Relaxed structures: SnGa2O4

In SnGa2O4, one O atom in 24 (site 1 of 3) was replaced by N or Cl. All runs used one cell of 42 atoms, in which the atoms and the lattice relaxed.

SnGa2O4 (Ama2), relaxed in r2SCAN:
{"group": "Ama2", "cell": {"a": 8.458, "b": 9.566, "c": 5.16}, "sites": [["Ga", "8c", 0.0514, 0.3296, 0.5001], ["O", "4a", 0, 0, 0.8678], ["O", "4b", 0.25, 0.3144, 0.3422], ["O", "8c", 0.0699, 0.3105, 0.8533], ["Sn", "4b", 0.25, 0.4531, 0.0249]]}

N substituting for O (site 1 of 3) in SnGa2O4 (Ama2), 1 in 24, spin-polarized, relaxed in r2SCAN:
42
Lattice="8.402 0.0515 0 -0.0287 -4.7875 7.7376 -0.0287 -4.7875 -7.7376" pbc="T T T"
Sn 1.901 -5.232 -4.933
Sn 6.443 -4.292 -4.933
N -0.029 -4.788 -3.561
O 2.057 -6.582 -3.355
O 6.288 -2.941 -3.355
O 4.172 -4.762 -3.218
Ga 0.33 -6.402 -2.606
Ga 3.741 -6.4 -2.56
Ga 4.604 -3.124 -2.56
Ga 8.015 -3.121 -2.606
O 6.243 -7.757 -0.829
O 0.517 -6.578 -0.779
O 7.828 -2.945 -0.779
O 2.101 -1.767 -0.829
O 3.574 -6.59 -0.738
O 4.771 -2.934 -0.738
Ga 4.593 -7.932 0.035
Ga 7.918 -7.88 -0.02
Ga 0.427 -1.644 -0.02
Ga 3.752 -1.592 0.035
Sn 2.067 -5.232 0.119
Sn 6.278 -4.292 0.119
O 4.795 -7.751 1.848
O 7.793 -7.712 1.812
O 2.081 -6.574 1.753
O 6.263 -2.949 1.753
O 0.551 -1.812 1.812
O 3.55 -1.772 1.848
O -0.029 -4.788 1.877
O 4.172 -4.762 1.903
Ga 0.412 -6.408 2.578
Ga 3.762 -6.404 2.581
Ga 4.583 -3.12 2.581
Ga 7.932 -3.115 2.578
O 0.547 -6.55 4.402
O 3.568 -6.57 4.401
O 4.777 -2.954 4.401
O 7.798 -2.973 4.402
Sn 2.074 -5.193 5.295
Sn 6.27 -4.331 5.295
O -0.029 -4.788 7.064
O 4.172 -4.762 7.074

N substituting for O (site 1 of 3) in SnGa2O4 (Ama2), 1 in 24, spin-polarized, relaxed in PBEsol:
42
Lattice="8.3827 0.0502 0 -0.0281 -4.7463 7.7581 -0.0281 -4.7463 -7.7581" pbc="T T T"
Sn 1.894 -5.15 -4.913
Sn 6.432 -4.293 -4.913
N -0.028 -4.746 -3.584
O 2.052 -6.554 -3.368
O 6.274 -2.889 -3.368
O 4.163 -4.721 -3.282
Ga 3.734 -6.351 -2.567
Ga 0.325 -6.349 -2.608
Ga 4.593 -3.091 -2.567
Ga 8.001 -3.093 -2.608
O 6.231 -7.665 -0.834
O 0.512 -6.493 -0.775
O 7.815 -2.949 -0.775
O 2.095 -1.777 -0.834
O 3.577 -6.499 -0.739
O 4.749 -2.944 -0.739
Ga 4.583 -7.856 0.034
Ga 7.903 -7.807 -0.019
Ga 0.424 -1.635 -0.019
Ga 3.743 -1.587 0.034
Sn 2.065 -5.138 0.152
Sn 6.262 -4.305 0.152
O 7.794 -7.686 1.821
O 2.079 -6.545 1.757
O -0.028 -4.746 1.842
O 6.248 -2.898 1.757
O 0.532 -1.756 1.821
O 4.784 -7.71 1.853
O 4.163 -4.721 1.861
O 3.542 -1.733 1.853
Ga 0.413 -6.36 2.59
Ga 3.755 -6.356 2.592
Ga 4.571 -3.087 2.592
Ga 7.913 -3.082 2.59
O 0.533 -6.459 4.419
O 3.569 -6.481 4.416
O 4.757 -2.961 4.416
O 7.793 -2.983 4.419
Sn 2.066 -5.098 5.341
Sn 6.26 -4.345 5.341
O -0.028 -4.746 7.029
O 4.163 -4.721 7.048

Cl substituting for O (site 1 of 3) in SnGa2O4 (Ama2), 1 in 24, relaxed in r2SCAN:
42
Lattice="8.5946 0.0402 0 -0.0223 -4.822 7.8127 -0.0223 -4.822 -7.8127" pbc="T T T"
Sn 2.206 -5.353 -5.119
Sn 6.344 -4.251 -5.119
O 2.299 -6.701 -3.5
O 6.251 -2.903 -3.5
O 4.275 -4.802 -3.328
Cl -0.022 -4.822 -3.051
Ga 3.952 -6.45 -2.625
Ga 4.598 -3.154 -2.625
Ga 0.808 -7.171 -2.523
Ga 7.742 -2.433 -2.523
O 6.409 -7.874 -0.788
O 3.697 -6.635 -0.812
O 4.853 -2.969 -0.812
O 2.141 -1.73 -0.788
O 0.663 -6.826 -0.718
O 7.887 -2.778 -0.718
Ga 4.688 -7.983 -0.025
Ga 3.862 -1.621 -0.025
Ga 8.079 -7.98 0.072
Sn 2.077 -5.317 0.074
Sn 6.473 -4.287 0.074
Ga 0.471 -1.624 0.072
O 4.796 -7.775 1.804
O 2.112 -6.588 1.768
O -0.022 -4.822 1.794
O 6.438 -3.016 1.768
O 3.754 -1.828 1.804
O 7.918 -7.713 1.881
O 0.632 -1.89 1.881
O 4.275 -4.802 1.961
Ga 0.427 -6.424 2.56
Ga 3.783 -6.424 2.598
Ga 4.767 -3.18 2.598
Ga 8.123 -3.18 2.56
O 3.556 -6.626 4.428
O 0.519 -6.455 4.411
O 8.031 -3.148 4.411
O 4.994 -2.978 4.428
Sn 2.11 -5.242 5.373
Sn 6.44 -4.362 5.373
O 4.275 -4.802 7.109
O -0.022 -4.822 7.224

Cl substituting for O (site 1 of 3) in SnGa2O4 (Ama2), 1 in 24, relaxed in PBEsol:
42
Lattice="8.569 -0.0245 0 0.014 -4.8042 7.8287 0.014 -4.8042 -7.8287" pbc="T T T"
Sn 2.294 -5.313 -5.114
Sn 6.303 -4.32 -5.114
O 2.327 -6.714 -3.503
O 6.27 -2.919 -3.503
O 4.299 -4.816 -3.391
Cl 0.014 -4.804 -3.11
Ga 3.989 -6.467 -2.631
Ga 4.608 -3.165 -2.631
Ga 0.8 -7.059 -2.53
Ga 7.797 -2.574 -2.53
O 6.458 -7.869 -0.783
O 3.758 -6.607 -0.807
O 4.839 -3.025 -0.807
O 2.139 -1.764 -0.783
O 0.711 -6.775 -0.721
O 7.886 -2.858 -0.721
Ga 4.734 -7.975 -0.024
Ga 3.863 -1.658 -0.024
Ga 8.126 -8.021 0.079
Sn 2.146 -5.267 0.112
Sn 6.451 -4.366 0.112
Ga 0.471 -1.612 0.079
O 4.81 -7.805 1.815
O 2.144 -6.595 1.778
O 0.014 -4.804 1.763
O 6.453 -3.037 1.778
O 3.787 -1.828 1.815
O 7.953 -7.781 1.892
O 4.299 -4.816 1.893
O 0.644 -1.852 1.892
Ga 0.458 -6.399 2.569
Ga 3.816 -6.43 2.608
Ga 4.781 -3.203 2.608
Ga 8.139 -3.234 2.569
O 3.604 -6.605 4.444
O 0.561 -6.416 4.421
O 8.036 -3.217 4.421
O 4.993 -3.028 4.444
Sn 2.174 -5.194 5.424
Sn 6.423 -4.439 5.424
O 4.299 -4.816 7.081
O 0.014 -4.804 7.19
